Relaxed structures: P42/mnm MoO2(100) on Fm-3m Pd(110)

5 cells of MoO2(100) on 6 of Pd(110), with [010] along [1-1-2]; the film is strained by −0.2% and −2.8% in the plane and +2.1% along its normal. The learned potential PET-MAD placed the film on the substrate, for up to three pairs of terminations. DFT then relaxed up to 6 Å on each side of the interface, with the rest of the substrate held and the rest of the film rigid, and the same atoms of each slab alone.

The interface (25 Mo, 50 O and 54 Pd atoms), relaxed in r2SCAN+rVV10:
129
Lattice="2.7557 3.8972 0 -11.023 7.7944 0 0 0 38.4" pbc="T T F"
Pd -5.504 3.897 6.978
Pd -2.748 3.897 6.978
Pd 0.008 3.897 6.978
Pd -11.015 7.794 6.978
Pd -8.26 7.794 6.978
Pd -5.504 7.794 6.978
Pd -1.371 1.949 8.247
Pd -6.882 5.847 8.247
Pd -4.127 5.847 8.247
Pd -1.371 5.847 8.247
Pd -9.638 9.744 8.247
Pd -6.882 9.744 8.247
Pd -5.505 3.899 9.659
Pd -2.749 3.899 9.659
Pd 0.006 3.899 9.659
Pd -11.017 7.796 9.659
Pd -8.261 7.796 9.659
Pd -5.505 7.796 9.659
Pd -1.377 1.95 11.031
Pd 1.379 1.95 11.031
Pd -6.888 5.847 11.031
Pd -4.133 5.847 11.031
Pd -1.377 5.847 11.031
Pd -6.888 9.744 11.031
Pd 0 0 12.379
Pd -5.511 3.897 12.379
Pd -2.756 3.897 12.379
Pd 0 3.897 12.379
Pd -8.267 7.794 12.379
Pd -5.511 7.794 12.379
Pd 1.373 1.956 13.735
Pd -1.403 1.952 13.761
Pd -4.139 5.836 13.794
Pd -1.4 5.833 13.789
Pd -6.879 5.851 13.766
Pd -6.884 9.75 13.752
Pd -0.013 0.023 15.11
Pd -0.035 3.877 15.114
Pd -8.266 7.812 15.108
Pd -5.504 7.821 15.149
Pd -2.797 3.864 15.197
Pd -2.761 7.783 15.167
Pd -1.434 1.908 16.515
Pd -6.889 5.881 16.513
Pd -9.642 9.743 16.461
Pd -6.896 9.796 16.496
Pd -1.446 5.748 16.591
Pd -4.138 5.851 16.58
Pd 0.051 3.761 17.799
Pd -8.324 7.837 17.793
Pd -5.544 3.971 17.9
Pd -5.514 7.912 17.877
Pd -8.264 11.688 17.929
Pd -2.911 3.604 18.088
O -1.325 4.573 19.413
O 0.485 2.553 19.475
O -8.017 8.974 19.453
O -3.501 5.756 19.576
O -6.04 7.01 19.597
Mo -1.758 6.411 19.765
Mo -8.698 10.73 20.138
Mo -4.244 7.476 20.29
Mo -6.31 8.862 20.347
Mo 0.282 4.238 20.503
O -2.926 2.267 21.049
O -9.589 6.808 21.105
O -5.108 3.718 21.175
O -0.696 0.646 21.271
O -7.331 5.281 21.272
O -7.02 7.95 21.841
O -9.229 9.598 21.758
O -0.404 3.294 21.93
O -2.561 4.925 21.876
O -4.803 6.449 21.851
Mo -2.31 3.242 22.741
Mo -4.271 4.685 22.739
Mo -8.892 7.873 22.7
Mo 0.141 1.526 22.802
Mo -6.568 6.248 22.797
O -1.708 1.483 23.732
O -3.966 2.968 23.784
O -6.144 4.588 23.784
O -8.329 6.139 23.755
O -10.553 7.643 23.791
O -8.085 8.851 24.229
O 0.753 2.598 24.285
O -1.491 4.153 24.276
O -3.676 5.713 24.275
O -5.87 7.284 24.263
Mo 0.288 4.302 25.249
Mo -1.917 5.861 25.249
Mo -4.122 7.42 25.249
Mo -6.326 8.979 25.249
Mo -8.531 10.538 25.249
O 2.016 4.4 26.321
O -0.189 5.959 26.321
O -2.393 7.518 26.321
O -4.598 9.077 26.321
O -6.803 10.636 26.321
O -0.46 3.239 26.729
O -2.664 4.798 26.729
O -4.869 6.357 26.729
O -7.073 7.916 26.729
O -9.278 9.475 26.729
Mo 0.004 1.562 27.718
Mo -2.201 3.121 27.718
Mo -4.405 4.679 27.718
Mo -6.61 6.238 27.718
Mo -8.815 7.797 27.718
O -1.716 1.462 28.854
O -3.92 3.021 28.854
O -6.125 4.58 28.854
O -8.33 6.139 28.854
O -10.534 7.698 28.854
O 0.717 2.565 29.344
O -1.487 4.124 29.344
O -3.692 5.683 29.344
O -5.897 7.242 29.344
O -8.101 8.801 29.344
Mo 0.293 4.305 30.183
Mo -1.911 5.864 30.183
Mo -4.116 7.423 30.183
Mo -6.32 8.981 30.183
Mo -8.525 10.54 30.183
O 1.52 3.7 31.516
O -0.685 5.259 31.516
O -2.889 6.818 31.516
O -5.094 8.377 31.516
O -7.298 9.936 31.516

The strained slab of P42/mnm MoO2(100) alone (25 Mo and 50 O atoms), relaxed in r2SCAN+rVV10:
75
Lattice="2.7557 3.8972 0 -11.023 7.7944 0 0 0 25.92" pbc="T T F"
O -7.653 9.546 6.731
O -1.025 4.846 6.782
O -3.278 6.431 6.788
O 1.039 3.185 6.906
O -5.517 7.834 6.897
Mo -1.921 5.962 8.074
Mo -6.384 9.072 8.088
Mo -8.522 10.579 8.092
Mo 0.198 4.372 8.168
Mo -4.132 7.432 8.173
O -9.445 7.011 8.749
O -0.679 0.701 8.799
O -2.845 2.34 8.762
O -5.03 3.881 8.763
O -7.292 5.385 8.796
O -0.47 3.318 9.513
O -2.609 4.989 9.496
O -4.899 6.446 9.518
O -7.045 8.072 9.466
O -9.252 9.624 9.464
Mo 0.04 1.567 10.524
Mo -2.329 3.257 10.531
Mo -4.333 4.675 10.531
Mo -6.726 6.353 10.525
Mo -8.846 7.848 10.536
O -1.769 1.502 11.453
O -4.016 2.998 11.51
O -6.176 4.621 11.45
O -8.424 6.145 11.507
O -10.6 7.689 11.505
O 0.7 2.639 11.961
O -1.523 4.204 11.98
O -3.712 5.752 11.98
O -5.929 7.326 11.963
O -8.13 8.873 11.983
Mo 0.23 4.33 13.002
Mo -1.975 5.889 13.002
Mo -4.179 7.448 13.002
Mo -6.384 9.007 13.002
Mo -8.589 10.566 13.002
O 1.958 4.428 14.074
O -0.247 5.987 14.074
O -2.451 7.546 14.074
O -4.656 9.105 14.074
O -6.86 10.664 14.074
O -0.518 3.267 14.482
O -2.722 4.826 14.482
O -4.927 6.385 14.482
O -7.131 7.944 14.482
O -9.336 9.503 14.482
Mo -0.054 1.59 15.471
Mo -2.259 3.149 15.471
Mo -4.463 4.707 15.471
Mo -6.668 6.266 15.471
Mo -8.873 7.825 15.471
O -1.774 1.49 16.608
O -3.978 3.049 16.608
O -6.183 4.608 16.608
O -8.388 6.167 16.608
O -10.592 7.726 16.608
O 0.659 2.593 17.098
O -1.545 4.152 17.098
O -3.75 5.711 17.098
O -5.955 7.27 17.098
O -8.159 8.829 17.098
Mo 0.236 4.333 17.937
Mo -1.969 5.892 17.937
Mo -4.174 7.45 17.937
Mo -6.378 9.009 17.937
Mo -8.583 10.568 17.937
O 1.462 3.728 19.27
O -0.743 5.287 19.27
O -2.947 6.846 19.27
O -5.152 8.405 19.27
O -7.356 9.964 19.27
